Relaxed point defects in ZnRb2Se2 (Ibam)

Each is one defect in a periodic cell, named by the atoms that it adds and removes. Nearby atoms may have rearranged, and its site needn't be the most stable one. Unless it was free, the lattice is the bulk crystal's, which may come from another functional.

Se in place of one Rb atom (Rb19Se21Zn10, charge +2, atomic moments summing to 0.6 μB), relaxed in r2SCAN+rVV10:
50
Lattice="3.5493 -6.8112 9.7711 3.5493 6.8112 9.7711 -10.648 -6.8112 3.257" pbc="T T T"
Zn -0.174 -0.073 1.785
Rb -5.882 -4.669 3.229
Rb -2.304 -2.017 3.312
Zn 0.029 0.071 4.886
Rb -1.105 -4.736 6.387
Se -9.285 -8.072 6.476
Se -4.911 -5.451 6.491
Rb -8.336 -4.718 6.452
Rb 2.26 -1.985 6.516
Se -1.282 -1.327 6.487
Se 1.333 1.405 6.507
Rb -4.739 -1.967 6.572
Zn -3.321 -6.54 7.885
Zn 0.016 0.042 8.101
Rb -2.34 -2.021 9.747
Rb -5.882 -4.872 9.838
Rb 1.119 -4.821 9.761
Se -5.805 -1.357 9.798
Se 1.199 -1.378 9.76
Se -1.221 1.406 9.755
Rb 2.413 1.926 9.779
Se 2.364 5.526 9.752
Se -2.45 -5.604 9.857
Se -5.064 -8.653 10.635
Zn -0.018 0.041 11.425
Zn -3.593 -6.905 11.689
Se -6.18 -9.57 12.521
Se -5.808 -11.929 12.826
Rb 2.496 -1.905 12.858
Se 2.263 -5.353 13.017
Rb -4.771 -1.956 13.017
Se -1.357 -1.316 12.998
Se 1.306 1.37 13.042
Se -2.04 -8.094 13.121
Se -4.808 -5.364 13.094
Rb -1.204 -4.759 13.07
Zn -0.02 -0.014 14.611
Zn -3.577 -6.859 14.651
Rb 1.217 -4.822 16.243
Se 5.789 1.41 16.237
Se -4.797 -8.174 16.307
Se -2.236 -5.431 16.28
Rb -5.842 -4.787 16.257
Rb -2.325 -2 16.313
Rb 4.737 -1.983 16.252
Se 1.254 -1.396 16.297
Zn -3.546 -6.79 17.891
Rb -1.055 -4.994 19.374
Rb 2.426 -1.946 19.587
Zn -3.608 -6.759 21.053

Se in place of one Rb atom (Rb19Se21Zn10, charge -2, atomic moments summing to 0.6 μB), relaxed in r2SCAN+rVV10:
50
Lattice="3.5493 -6.8112 9.7711 3.5493 6.8112 9.7711 -10.648 -6.8112 3.257" pbc="T T T"
Zn -0.002 -0.075 1.733
Rb -5.937 -4.847 3.24
Rb -2.392 -1.984 3.284
Se -9.206 -5.69 3.36
Zn 0.023 0.037 4.912
Se -4.768 -5.29 6.404
Rb -1.048 -4.626 6.351
Rb -8.316 -4.743 6.464
Rb -4.826 -1.768 6.496
Se -1.41 -1.204 6.481
Se 1.376 1.414 6.478
Se -9.319 -8.23 6.614
Zn -3.314 -6.545 8.04
Zn -0.081 0.149 8.091
Se -4.697 -8.101 9.421
Se -2.024 -5.173 9.553
Rb -2.336 -1.845 9.719
Se 1.097 -1.261 9.703
Se -1.32 1.59 9.739
Rb 2.311 1.961 9.721
Rb -1.232 -8.522 9.784
Rb -5.65 -4.83 9.765
Rb 1.402 -4.647 9.828
Se 2.273 5.405 9.835
Se -5.729 -1.355 9.863
Rb -8.039 -8.694 10.045
Zn -0.069 0.107 11.353
Zn -4.389 -7.814 11.74
Rb 2.531 -1.905 12.696
Se 1.372 1.415 12.93
Se -5.982 -9.437 13.015
Se -2.274 -8.34 13.027
Se -5.06 -5.754 13.031
Se 2.246 -5.432 13.027
Rb -1.602 -5.041 13.012
Se -1.292 -1.337 12.995
Rb -4.764 -2.2 13.081
Zn -4.413 -7.863 14.307
Zn 0.082 0.077 14.575
Rb 1.196 -4.623 16.229
Rb -2.283 -1.832 16.191
Se 1.461 -1.203 16.159
Rb -5.669 -4.891 16.275
Rb 4.787 -1.958 16.401
Se 5.868 1.409 16.406
Se -2.128 -5.191 16.511
Se -4.753 -8.189 16.625
Zn -3.365 -6.63 17.996
Rb -1.228 -4.622 19.784
Zn -3.521 -6.852 21.224

Se in place of one Zn atom (Rb20Se21Zn9, charge +2), relaxed in r2SCAN+rVV10:
50
Lattice="3.5493 -6.8112 9.7711 3.5493 6.8112 9.7711 -10.648 -6.8112 3.257" pbc="T T T"
Se -0.001 0.001 1.627
Rb -5.837 -4.813 3.249
Rb -2.432 -2.044 3.331
Zn 0.009 0.009 5.036
Se -4.842 -5.443 6.509
Rb -1.246 -4.846 6.498
Rb -4.767 -1.989 6.529
Se -1.296 -1.384 6.506
Se 1.32 1.382 6.521
Se -9.354 -8.185 6.559
Rb -8.196 -4.762 6.588
Zn -3.549 -6.82 8.139
Zn -0.002 -0.006 8.166
Rb 1.098 -4.769 9.695
Se 2.259 5.428 9.718
Se -4.838 -8.2 9.779
Se -2.257 -5.446 9.771
Rb -5.851 -4.847 9.784
Rb -2.331 -1.992 9.753
Se -5.802 -1.382 9.772
Se 1.309 -1.374 9.766
Se -1.292 1.37 9.761
Rb 2.363 1.923 9.774
Rb -8.238 -8.798 9.851
Zn -3.548 -6.814 11.402
Zn -0.01 -0.007 11.394
Rb -4.662 -2.047 12.947
Se -5.825 -12.23 12.987
Rb -5.882 -8.731 13.046
Se -2.248 -8.182 13.035
Se -4.848 -5.442 13.041
Rb -1.259 -4.811 13.029
Rb 2.334 -1.918 13.008
Se -1.3 -1.37 13.016
Se 1.301 1.37 13.01
Se 2.28 -5.413 13.071
Zn -0.004 0.003 14.648
Zn -3.533 -6.815 14.658
Rb 4.687 -1.989 16.199
Se -4.856 -8.181 16.286
Se -2.258 -5.439 16.293
Rb -5.908 -4.885 16.278
Rb -2.276 -1.999 16.28
Se 1.289 -1.386 16.271
Se 5.779 1.382 16.282
Rb 1.163 -4.818 16.36
Zn -3.556 -6.809 17.891
Rb -1.162 -4.818 19.467
Rb 2.276 -2 19.541
Zn -3.556 -6.811 21.02

Se in place of one Zn atom (Rb20Se21Zn9, charge +1, atomic moments summing to 0.6 μB), loosely relaxed in r2SCAN+rVV10:
50
Lattice="3.5493 -6.8112 9.7711 3.5493 6.8112 9.7711 -10.648 -6.8112 3.257" pbc="T T T"
Se 0.001 0.04 1.636
Rb -5.931 -4.785 3.256
Rb -2.362 -1.963 3.276
Se 1.113 -1.571 3.432
Zn 0.022 -0.013 5.062
Se -4.868 -5.445 6.528
Rb -1.262 -4.798 6.491
Rb -4.767 -2.001 6.489
Rb -8.248 -4.863 6.552
Rb 2.378 -2.077 6.638
Se -1.367 -1.339 6.567
Se 1.405 1.29 6.593
Zn -3.546 -6.823 8.14
Zn -0.005 -0.024 8.197
Se 2.434 5.238 9.595
Rb 1.151 -4.868 9.728
Se -5.732 -1.337 9.711
Se -4.836 -8.184 9.782
Se -2.226 -5.444 9.752
Rb -5.835 -4.799 9.793
Rb -2.332 -2.002 9.793
Se 1.247 -1.422 9.832
Se -1.297 1.39 9.783
Rb 2.384 1.852 9.816
Zn -3.516 -6.797 11.384
Zn -0.052 0.013 11.43
Se -6.025 -12.046 12.841
Rb -5.907 -8.656 13.03
Se -2.195 -8.154 13
Se -4.795 -5.399 13.016
Rb -1.169 -4.784 13.022
Rb -4.738 -1.962 13.003
Rb 2.359 -1.843 13.024
Se 1.246 1.411 13.037
Rb 4.714 1.85 12.976
Se -1.357 -1.343 13.054
Se 2.476 -5.229 13.209
Zn -3.502 -6.8 14.624
Zn -0.03 0.01 14.668
Se -4.795 -8.233 16.227
Rb 4.722 -2.075 16.158
Se 5.695 1.288 16.2
Se -2.249 -5.416 16.26
Rb -2.379 -1.975 16.31
Se 1.291 -1.375 16.271
Rb 1.176 -4.809 16.374
Zn -3.537 -6.824 17.851
Rb -1.175 -4.809 19.452
Rb 2.382 -1.976 19.512
Zn -3.573 -6.831 20.992

Rb in place of one Se atom (Rb21Se19Zn10, charge +1), loosely relaxed in r2SCAN+rVV10:
50
Lattice="3.5493 -6.8112 9.7711 3.5493 6.8112 9.7711 -10.648 -6.8112 3.257" pbc="T T T"
Zn 0.191 0.109 1.23
Rb -2.288 -2.058 3.147
Zn 0.015 -0.022 4.696
Se -9.254 -8.089 6.314
Se -1.28 -1.443 6.333
Se 1.233 1.361 6.418
Se -4.815 -5.506 6.469
Rb -1.167 -4.913 6.529
Rb -8.24 -4.824 6.525
Rb -4.731 -2.056 6.554
Zn -0.024 -0.12 8.006
Zn -3.605 -6.874 8.167
Rb -8.338 -8.726 9.592
Se 1.172 -1.646 9.612
Rb 2.105 2.139 9.57
Rb 0.96 -5.061 9.733
Rb -2.35 -2.114 9.706
Se -1.247 1.212 9.728
Se 2.079 5.381 9.737
Se -4.945 -8.274 9.778
Se -2.377 -5.551 9.829
Rb -5.9 -4.842 9.797
Se -5.74 -1.347 9.921
Rb 3.707 -0.362 11.104
Zn 0.043 -0.205 11.332
Zn -3.676 -6.979 11.464
Rb -6.087 -10.016 12.502
Se 2.31 -5.523 12.79
Rb -1.207 -5.021 13.001
Rb -4.647 -2.078 13.003
Se -1.225 -1.511 13.018
Se 1.387 1.204 12.961
Rb -2.196 1.814 12.994
Se -2.403 -8.411 13.059
Se -4.731 -5.406 13.077
Rb 2.191 -2.301 13.307
Zn -3.532 -6.933 14.696
Zn 0.047 -0.102 14.666
Rb 1.257 -4.925 16.178
Rb -2.291 -2.079 16.249
Se -2.179 -5.55 16.279
Rb 4.803 -1.893 16.331
Se -4.791 -8.206 16.444
Se 1.286 -1.444 16.362
Rb -5.64 -4.65 16.482
Zn -3.451 -6.812 18.052
Rb -1.031 -4.932 19.354
Rb 2.226 -2.094 19.574
Se -4.585 -5.317 19.722
Zn -3.347 -6.726 21.507

Rb in place of one Se atom (Rb21Se19Zn10, charge +3), loosely relaxed in r2SCAN+rVV10:
50
Lattice="3.5493 -6.8112 9.7711 3.5493 6.8112 9.7711 -10.648 -6.8112 3.257" pbc="T T T"
Zn -0.212 -0.411 1.915
Rb -5.623 -4.791 3.22
Rb -2.534 -2.096 3.371
Zn 0.11 0.01 4.864
Se -1.242 -1.37 6.384
Se -9.14 -8.104 6.465
Se -4.821 -5.433 6.498
Rb -1.248 -4.855 6.509
Rb -4.727 -1.982 6.527
Se 1.344 1.346 6.528
Rb -8.121 -4.735 6.748
Zn 0.018 -0.065 8.106
Zn -3.634 -6.848 8.17
Rb -8.291 -8.789 9.725
Rb -2.281 -2.016 9.71
Se 1.227 -1.561 9.732
Se -1.217 1.341 9.726
Se -2.394 -5.44 9.778
Rb 0.821 -5.016 9.773
Rb -5.853 -4.804 9.83
Se -5.649 -1.331 9.768
Rb 2.311 1.989 9.762
Se 2.318 5.449 9.768
Se -4.917 -8.205 9.892
Zn -3.577 -6.788 11.449
Zn 0.029 -0.064 11.365
Se 2.464 -5.347 12.829
Rb -6.461 -11.362 12.924
Rb -1.202 -4.801 13.049
Rb -4.665 -1.988 13.003
Se -1.316 -1.343 13.007
Se 1.356 1.309 12.998
Se -2.361 -8.219 13.071
Se -4.725 -5.26 13.101
Rb 2.264 -1.97 13.055
Rb -6.116 -8.075 13.155
Zn -3.513 -6.764 14.707
Zn 0.008 -0.023 14.662
Rb 4.521 -2.083 16.135
Rb 1.273 -4.875 16.181
Se -4.878 -8.109 16.342
Se -2.197 -5.443 16.303
Rb -2.258 -2.021 16.276
Se 1.225 -1.42 16.33
Rb -5.872 -4.758 16.357
Se 5.947 1.419 16.454
Zn -3.494 -6.782 17.903
Rb -1.001 -4.779 19.287
Rb 2.245 -2.004 19.561
Zn -3.795 -7.258 20.852

Rb in place of one Se atom (Rb21Se19Zn10, charge -1), relaxed in r2SCAN+rVV10:
50
Lattice="3.5493 -6.8112 9.7711 3.5493 6.8112 9.7711 -10.648 -6.8112 3.257" pbc="T T T"
Rb -2.118 -1.867 3.204
Rb -5.839 -4.974 3.346
Zn -10.034 -6.245 4.841
Zn 0.068 -0.087 4.986
Rb -4.708 -2.071 6.366
Rb -1.282 -4.92 6.489
Rb 2.145 -2.441 6.537
Se -4.832 -5.572 6.555
Se -1.32 -1.464 6.61
Se -9.272 -8.297 6.736
Se 1.459 1.116 6.839
Rb -8.155 -4.849 7.045
Zn -3.538 -6.977 8.156
Zn -0.04 -0.217 8.297
Se -5.807 -1.519 9.481
Se -2.191 -5.597 9.717
Rb -5.693 -4.789 9.733
Se -4.857 -8.327 9.844
Rb -2.47 -2.154 9.845
Se 2.315 5.473 9.755
Rb 1.223 -5.118 9.867
Se -1.343 1.229 9.879
Se 1.04 -1.751 9.962
Rb 1.97 2.279 9.987
Zn -3.461 -6.902 11.384
Zn -0.086 -0.187 11.512
Rb -6.922 -7.232 12.159
Se -2.172 -8.32 12.931
Se -4.575 -5.255 12.919
Rb -1.08 -4.865 12.994
Rb -4.995 -1.816 12.978
Rb -5.415 -10.106 13.097
Rb 2.409 -2.033 13.126
Se -1.454 -1.462 13.123
Se 1.23 1.248 13.07
Se 2.309 -5.368 13.344
Zn -3.527 -6.908 14.498
Zn -0.041 -0.185 14.708
Se 5.479 1.132 15.924
Se -4.906 -8.308 15.965
Se -2.258 -5.572 16.136
Rb -5.911 -4.865 16.08
Rb -2.424 -2.125 16.326
Se 1.261 -1.554 16.316
Rb 1.213 -4.971 16.415
Rb 4.907 -2.092 16.353
Zn -3.641 -6.949 17.771
Rb -1.162 -5.006 19.175
Rb 2.431 -2.08 19.501
Zn -3.295 -6.274 21.247

Rb in place of one Se atom (Rb21Se19Zn10, charge -3, atomic moments summing to 1 μB), relaxed in r2SCAN+rVV10:
50
Lattice="3.5493 -6.8112 9.7711 3.5493 6.8112 9.7711 -10.648 -6.8112 3.257" pbc="T T T"
Rb -2.034 -1.887 3.185
Rb -5.586 -4.876 3.343
Zn 0.073 -0.124 5.01
Rb -4.703 -2.087 6.294
Se -4.786 -5.576 6.524
Rb -1.245 -4.937 6.484
Se -1.366 -1.499 6.621
Rb 2.184 -2.464 6.654
Se -9.219 -8.326 6.811
Se 1.469 1.065 6.86
Rb -8.156 -4.9 7.004
Zn -3.547 -6.987 8.148
Zn -0.086 -0.236 8.294
Se -5.844 -1.693 9.327
Se -2.259 -5.543 9.697
Rb -5.782 -4.912 9.737
Se 2.145 5.414 9.734
Se -4.865 -8.328 9.863
Rb 1.045 -5.15 9.934
Rb -2.573 -2.117 9.897
Se 0.878 -1.806 9.95
Se -1.367 1.249 9.876
Rb 1.953 2.252 9.936
Zn -3.469 -6.876 11.369
Zn -0.11 -0.213 11.492
Rb -6.91 -7.409 12.499
Se -2.051 -8.196 12.902
Se -4.589 -5.219 12.892
Rb -4.972 -10.098 12.963
Rb -1.088 -4.819 12.992
Rb 2.435 -2.155 13.021
Rb -5.14 -1.723 13.028
Se 1.334 1.158 13.028
Se -1.458 -1.456 13.145
Se 2.228 -5.42 13.452
Zn -6.545 -12.614 14.372
Zn -3.507 -6.865 14.467
Zn 0.014 -0.222 14.69
Se -4.91 -8.292 15.871
Se 5.51 1.13 15.873
Se -2.237 -5.561 16.123
Rb -5.87 -4.837 16.063
Rb -2.412 -2.116 16.332
Rb 4.927 -2.095 16.343
Se 1.308 -1.563 16.305
Rb 1.193 -4.972 16.476
Zn -3.653 -7.005 17.74
Rb -1.25 -5.115 19.223
Rb 2.369 -2.083 19.492
Zn -3.287 -5.905 21.565

Rb in place of one Se atom (Rb21Se19Zn10, charge +2, atomic moments summing to 0.4 μB), loosely relaxed in r2SCAN+rVV10:
50
Lattice="3.5493 -6.8112 9.7711 3.5493 6.8112 9.7711 -10.648 -6.8112 3.257" pbc="T T T"
Zn -0.023 -0.123 1.513
Rb -2.409 -2.099 3.211
Zn 0.012 -0.036 4.745
Se -9.222 -8.094 6.35
Se -1.272 -1.447 6.346
Se 1.24 1.371 6.41
Se -4.809 -5.497 6.464
Rb -1.181 -4.906 6.53
Rb -8.223 -4.822 6.532
Rb -4.725 -2.058 6.547
Zn -0.016 -0.101 8.009
Zn -3.595 -6.859 8.156
Rb -8.315 -8.709 9.614
Se 1.198 -1.611 9.61
Rb 2.148 2.126 9.561
Rb 0.968 -4.997 9.735
Rb -2.303 -2.106 9.7
Se -1.218 1.25 9.72
Se 2.168 5.427 9.722
Se -4.93 -8.265 9.753
Se -2.364 -5.545 9.829
Rb -5.887 -4.853 9.786
Se -5.689 -1.361 9.884
Rb 3.708 -0.368 11.148
Zn 0.062 -0.166 11.329
Zn -3.682 -6.963 11.454
Rb -5.989 -9.94 12.492
Se 2.259 -5.546 12.837
Rb -1.25 -4.989 13.004
Rb -4.629 -2.063 13.004
Se -1.223 -1.484 12.999
Se 1.411 1.213 12.973
Rb -2.148 1.834 12.985
Se -2.431 -8.408 13.057
Se -4.749 -5.403 13.074
Rb 2.134 -2.315 13.279
Zn -3.538 -6.923 14.696
Zn 0.048 -0.095 14.665
Rb 1.251 -4.923 16.197
Rb -2.26 -2.077 16.239
Se -2.178 -5.543 16.269
Rb 4.73 -1.934 16.294
Se 1.288 -1.445 16.354
Se -4.768 -8.214 16.466
Rb -5.654 -4.654 16.486
Zn -3.425 -6.811 18.016
Rb -0.991 -4.913 19.319
Rb 2.23 -2.064 19.57
Se -4.569 -5.31 19.716
Zn -3.499 -6.901 21.249

Rb in place of one Se atom (Rb21Se19Zn10, charge -2, atomic moments summing to 0.6 μB), loosely relaxed in r2SCAN+rVV10:
50
Lattice="3.5493 -6.8112 9.7711 3.5493 6.8112 9.7711 -10.648 -6.8112 3.257" pbc="T T T"
Rb -2.103 -1.881 3.205
Rb -5.616 -4.875 3.326
Zn -10.088 -6.257 4.796
Zn 0.066 -0.09 4.989
Rb -4.723 -2.067 6.342
Se -4.82 -5.549 6.541
Rb -1.276 -4.918 6.488
Rb 2.204 -2.357 6.607
Se -1.354 -1.475 6.579
Se -9.253 -8.296 6.747
Se 1.446 1.11 6.834
Rb -8.19 -4.845 7
Zn -3.568 -6.967 8.176
Zn -0.084 -0.217 8.272
Se -5.858 -1.581 9.44
Se -2.184 -5.576 9.713
Rb 1.263 -5.102 9.816
Rb -5.775 -4.867 9.776
Rb -2.532 -2.152 9.841
Se 2.271 5.45 9.75
Se -4.898 -8.3 9.887
Se 0.909 -1.789 9.922
Se -1.393 1.24 9.866
Rb 1.922 2.249 9.934
Zn -3.47 -6.879 11.378
Zn -0.113 -0.208 11.479
Rb -6.849 -7.331 12.539
Se -2.117 -8.256 12.926
Se -4.537 -5.205 12.913
Rb -1.08 -4.828 12.978
Rb -5.004 -1.818 12.998
Se 1.293 1.197 13.03
Rb -5.188 -10.283 13.055
Rb 2.387 -2.086 13.074
Se -1.483 -1.425 13.134
Se 2.271 -5.398 13.349
Zn -3.516 -6.88 14.483
Zn -0.015 -0.185 14.707
Se -4.94 -8.273 15.917
Se 5.523 1.171 15.939
Se -2.245 -5.56 16.138
Rb -5.883 -4.837 16.069
Rb -2.4 -2.108 16.338
Rb 4.882 -2.072 16.334
Se 1.27 -1.546 16.319
Rb 1.207 -4.962 16.423
Zn -3.649 -6.947 17.756
Rb -1.224 -4.981 19.205
Rb 2.387 -2.057 19.503
Zn -3.239 -6.326 21.295

Zn in place of one Se atom (Rb20Se19Zn11, charge +2), relaxed in r2SCAN+rVV10:
50
Lattice="3.5493 -6.8112 9.7711 3.5493 6.8112 9.7711 -10.648 -6.8112 3.257" pbc="T T T"
Zn -0.164 -0.235 1.876
Rb -5.772 -4.788 3.243
Rb -2.455 -2.042 3.361
Zn 0.059 0.031 4.9
Se -9.229 -8.138 6.491
Se -4.831 -5.414 6.509
Rb -1.232 -4.822 6.512
Rb -4.734 -1.967 6.531
Se -1.258 -1.348 6.451
Se 1.334 1.392 6.511
Rb -8.206 -4.776 6.622
Zn -3.559 -6.807 8.145
Zn 0.01 0.016 8.125
Rb -2.277 -1.988 9.735
Se 1.29 -1.389 9.749
Se -1.278 1.386 9.745
Rb -8.267 -8.743 9.779
Se -4.847 -8.184 9.793
Se -2.278 -5.433 9.785
Rb -5.852 -4.827 9.796
Rb 1.049 -4.828 9.771
Se -5.696 -1.328 9.785
Rb 2.342 1.966 9.768
Se 2.345 5.497 9.771
Zn -3.548 -6.813 11.414
Zn -0.002 0.001 11.378
Zn -6.024 -12.413 13.015
Se -2.266 -8.19 13.049
Se 2.347 -5.367 12.952
Rb -1.217 -4.806 13.038
Rb -4.691 -2.117 13.021
Rb 2.318 -1.923 13.006
Se -1.33 -1.334 13.011
Se 1.31 1.373 13.011
Rb -5.917 -8.689 13.058
Se -4.865 -5.465 13.057
Zn -0.005 0.011 14.649
Zn -3.532 -6.807 14.674
Rb 4.61 -2.035 16.182
Se -4.839 -8.157 16.338
Se -2.234 -5.422 16.283
Rb -5.896 -4.815 16.297
Rb 1.222 -4.824 16.255
Rb -2.272 -1.98 16.285
Se 1.273 -1.372 16.282
Se 5.872 1.432 16.354
Zn -3.512 -6.773 17.889
Rb -1.119 -4.778 19.421
Rb 2.315 -1.973 19.541
Zn -3.729 -7.054 20.912

Zn in place of one Se atom (Rb20Se19Zn11, charge -2), relaxed in r2SCAN+rVV10:
50
Lattice="3.5493 -6.8112 9.7711 3.5493 6.8112 9.7711 -10.648 -6.8112 3.257" pbc="T T T"
Zn 0.198 0.163 1.61
Rb -2.247 -1.971 3.226
Rb -5.798 -4.669 3.257
Zn -0.018 -0.024 4.919
Rb -4.762 -1.966 6.411
Se -4.833 -5.422 6.509
Rb -1.218 -4.823 6.481
Rb -8.315 -4.796 6.626
Rb 2.337 -2.082 6.61
Se -1.343 -1.406 6.577
Se 1.307 1.31 6.591
Se -9.342 -8.286 6.698
Zn -3.534 -6.808 8.12
Zn -0.02 -0.065 8.183
Se -5.817 -1.504 9.582
Se -2.182 -5.436 9.717
Se -4.822 -8.156 9.752
Rb 1.353 -5.031 9.782
Rb -5.909 -4.861 9.758
Rb -2.408 -2.011 9.806
Se 1.235 -1.48 9.831
Se -1.315 1.325 9.8
Rb 2.333 1.9 9.789
Se 2.149 5.229 9.759
Zn -3.491 -6.764 11.356
Zn -0.034 -0.045 11.428
Zn -5.69 -12.034 13.023
Rb -5.884 -8.639 12.991
Se -2.149 -8.058 12.988
Se -4.783 -5.35 12.963
Rb -1.195 -4.738 13.004
Rb 2.368 -2.036 13.038
Rb -4.942 -1.88 13.034
Se 1.306 1.326 13.025
Se -1.413 -1.323 13.054
Se 2.128 -5.443 13.215
Zn -3.522 -6.759 14.615
Zn -0.026 -0.008 14.649
Se 5.651 1.326 16.138
Se -4.855 -8.147 16.194
Rb -5.905 -4.835 16.198
Se -2.25 -5.403 16.25
Rb -2.392 -1.957 16.293
Rb 4.818 -2.002 16.294
Se 1.285 -1.392 16.261
Rb 1.204 -4.847 16.382
Zn -3.58 -6.818 17.893
Rb -1.229 -4.837 19.456
Rb 2.327 -2.024 19.522
Zn -3.364 -6.688 21.213

Zn in place of one Se atom (Rb20Se19Zn11, charge -4), loosely relaxed in r2SCAN+rVV10:
50
Lattice="3.5493 -6.8112 9.7711 3.5493 6.8112 9.7711 -10.648 -6.8112 3.257" pbc="T T T"
Zn 0.164 0.42 1.495
Rb -2.206 -1.953 3.207
Rb -5.623 -4.669 3.252
Zn -0.027 -0.019 4.917
Rb -4.779 -1.956 6.408
Se -4.78 -5.421 6.494
Rb -1.264 -4.796 6.496
Rb -8.246 -4.864 6.593
Rb 2.325 -2.126 6.611
Se -1.37 -1.401 6.601
Se 1.322 1.317 6.576
Se -9.356 -8.277 6.713
Zn -3.537 -6.839 8.117
Zn -0.004 -0.068 8.18
Se -5.807 -1.501 9.561
Se -4.854 -8.191 9.737
Se -2.273 -5.412 9.746
Rb -5.888 -4.844 9.747
Se 2.07 5.247 9.745
Rb 1.168 -4.983 9.782
Se 1.271 -1.477 9.806
Se -1.281 1.337 9.805
Rb 2.332 1.912 9.777
Rb -2.437 -1.955 9.856
Zn -3.551 -6.803 11.37
Zn 0.016 -0.078 11.422
Zn -5.369 -12.098 13.014
Rb -5.87 -8.802 12.996
Se -2.138 -8.054 12.983
Se -4.838 -5.394 12.967
Rb -1.26 -4.747 13.021
Rb 2.412 -2.095 13.011
Rb -5.016 -1.856 13.03
Se 1.37 1.311 13.02
Se -1.31 -1.383 13.066
Se 2.026 -5.452 13.3
Zn -3.546 -6.782 14.613
Zn 0.044 -0.047 14.649
Se 5.544 1.308 16.069
Se -4.844 -8.192 16.18
Rb -5.89 -4.814 16.164
Rb -2.43 -1.923 16.244
Se -2.282 -5.388 16.251
Rb 4.857 -2.005 16.299
Se 1.351 -1.4 16.28
Rb 1.18 -4.839 16.439
Zn -3.61 -6.833 17.907
Rb -1.219 -4.884 19.472
Rb 2.29 -2.03 19.54
Zn -3.425 -6.445 21.337

Zn in place of one Se atom (Rb20Se19Zn11, charge +1, atomic moments summing to 0.5 μB), relaxed in r2SCAN+rVV10:
50
Lattice="3.5493 -6.8112 9.7711 3.5493 6.8112 9.7711 -10.648 -6.8112 3.257" pbc="T T T"
Zn 0.025 0.004 1.898
Rb -5.822 -4.783 3.26
Rb -2.349 -1.983 3.306
Zn 0.008 0.012 4.974
Se -4.843 -5.432 6.516
Rb -1.243 -4.814 6.5
Rb -4.737 -1.984 6.46
Se -1.305 -1.368 6.547
Se -9.312 -8.208 6.624
Rb 2.362 -1.984 6.564
Se 1.319 1.378 6.577
Rb -8.238 -4.806 6.68
Zn -3.549 -6.823 8.134
Zn 0.002 -0.009 8.178
Se -5.781 -1.418 9.662
Se -4.834 -8.212 9.766
Se -2.252 -5.439 9.758
Rb -5.868 -4.862 9.776
Rb 1.133 -4.845 9.772
Rb -2.334 -1.987 9.773
Se 1.304 -1.388 9.799
Se -1.284 1.388 9.788
Rb 2.33 2.026 9.789
Se 2.474 5.627 9.773
Zn -3.537 -6.821 11.373
Zn -0.003 -0.005 11.411
Zn -5.96 -12.449 13.021
Rb -5.899 -8.748 13.009
Se -2.232 -8.176 13.001
Se -4.861 -5.461 13
Rb -1.231 -4.794 13.021
Rb -4.768 -2.064 13.028
Rb 2.32 -1.96 13.036
Se -1.352 -1.336 13.032
Se 1.291 1.385 13.028
Se 2.227 -5.406 13.112
Zn -3.538 -6.814 14.623
Zn -0.01 0.006 14.658
Se -4.867 -8.197 16.231
Se -2.254 -5.434 16.237
Rb -5.916 -4.846 16.232
Rb 4.717 -1.996 16.23
Se 5.756 1.378 16.194
Rb 1.205 -4.822 16.324
Rb -2.326 -1.982 16.289
Se 1.293 -1.376 16.278
Zn -3.555 -6.82 17.823
Rb -1.149 -4.823 19.378
Rb 2.393 -1.955 19.526
Zn -3.538 -6.822 20.897

Zn in place of one Se atom (Rb20Se19Zn11, charge -1, atomic moments summing to 0.5 μB), relaxed in r2SCAN+rVV10:
50
Lattice="3.5493 -6.8112 9.7711 3.5493 6.8112 9.7711 -10.648 -6.8112 3.257" pbc="T T T"
Zn 0.182 0.161 1.762
Rb -2.262 -1.967 3.233
Rb -5.843 -4.727 3.261
Zn -0.018 -0.013 4.96
Rb -4.751 -1.972 6.418
Se -4.837 -5.428 6.514
Rb -1.224 -4.821 6.484
Rb 2.335 -2.065 6.598
Se -1.333 -1.392 6.592
Se 1.315 1.332 6.6
Se -9.365 -8.27 6.695
Rb -8.275 -4.798 6.674
Zn -3.537 -6.819 8.125
Zn -0.009 -0.041 8.196
Se -5.837 -1.485 9.592
Se -2.193 -5.441 9.723
Se -4.826 -8.18 9.757
Rb 1.31 -4.969 9.78
Rb -5.891 -4.865 9.766
Rb -2.398 -2.001 9.804
Se 1.271 -1.443 9.827
Se -1.297 1.362 9.806
Rb 2.324 1.983 9.796
Se 2.297 5.41 9.768
Zn -3.5 -6.782 11.354
Zn -0.02 -0.031 11.426
Zn -5.794 -12.226 13.018
Rb -5.876 -8.722 12.985
Se -2.178 -8.106 12.982
Se -4.818 -5.391 12.964
Rb -1.207 -4.756 13.005
Rb 2.349 -2.018 13.047
Rb -4.917 -1.909 13.034
Se -1.403 -1.323 13.045
Se 1.295 1.352 13.031
Se 2.149 -5.451 13.198
Zn -3.539 -6.783 14.605
Zn -0.024 -0.006 14.652
Se 5.669 1.315 16.133
Se -4.872 -8.178 16.182
Se -2.263 -5.418 16.234
Rb -5.913 -4.844 16.199
Rb -2.39 -1.962 16.29
Rb 4.802 -1.999 16.295
Se 1.289 -1.391 16.267
Rb 1.2 -4.84 16.368
Zn -3.585 -6.831 17.845
Rb -1.189 -4.832 19.404
Rb 2.404 -1.977 19.519
Zn -3.397 -6.692 21.053
